Relaxed crystal structures

RbK3Na2Al2H12 (P-4m2), relaxed in r2SCAN:
{"group": "P-4m2", "cell": {"a": 5.73, "c": 8.102}, "sites": [["Rb", "1a", 0, 0, 0], ["K", "1b", 0.5, 0.5, 0], ["K", "1c", 0.5, 0.5, 0.5], ["K", "1d", 0, 0, 0.5], ["Al", "2g", 0, 0.5, 0.2539], ["Na", "2g", 0, 0.5, 0.7489], ["H", "2g", 0, 0.5, 0.0349], ["H", "2g", 0, 0.5, 0.471], ["H", "8l", 0.219, 0.2826, 0.2538]]}

RbKLiAlH6 (R-3m), relaxed in r2SCAN:
{"group": "R-3m", "cell": {"a": 5.684, "c": 27.533}, "sites": [["Rb", "6c", 0, 0, 0.1273], ["K", "6c", 0, 0, 0.2876], ["Li", "6c", 0, 0, 0.4084], ["Al", "3a", 0, 0, 0], ["Al", "3b", 0, 0, 0.5], ["H", "18h", 0.1406, 0.8594, 0.4608], ["H", "18h", 0.1496, 0.8504, 0.0366]]}

K4CaAl2H12 (R-3m), relaxed in r2SCAN:
{"group": "R-3m", "cell": {"a": 5.653, "c": 27.879}, "sites": [["K", "6c", 0, 0, 0.1372], ["K", "6c", 0, 0, 0.285], ["Al", "6c", 0, 0, 0.4194], ["Ca", "3a", 0, 0, 0], ["H", "18h", 0.1507, 0.8493, 0.4501], ["H", "18h", 0.1874, 0.8126, 0.0445]]}

RbK3Na2Al2H12 (Pn-3m), relaxed in r2SCAN:
{"group": "Pn-3m", "origin": 2, "cell": {"a": 8.105}, "sites": [["Rb", "2a", 0.25, 0.25, 0.25], ["K", "6d", 0.25, 0.75, 0.75], ["Al", "4b", 0, 0, 0], ["Na", "4c", 0.5, 0.5, 0.5], ["H", "24k", 0.9991, 0.9991, 0.2181]]}

RbK3Na2Al2H12 (P4/nmm), relaxed in r2SCAN:
{"group": "P4/nmm", "origin": 1, "cell": {"a": 5.727, "c": 16.215}, "sites": [["Rb", "2a", 0, 0, 0], ["K", "2b", 0, 0, 0.5], ["K", "4f", 0, 0, 0.253], ["Al", "2c", 0, 0.5, 0.1302], ["Al", "2c", 0, 0.5, 0.6237], ["Na", "2c", 0, 0.5, 0.3766], ["Na", "2c", 0, 0.5, 0.8719], ["H", "2c", 0, 0.5, 0.0202], ["H", "2c", 0, 0.5, 0.2385], ["H", "2c", 0, 0.5, 0.5151], ["H", "2c", 0, 0.5, 0.7324], ["H", "8j", 0.2182, 0.7182, 0.1302], ["H", "8j", 0.2184, 0.7184, 0.6236]]}
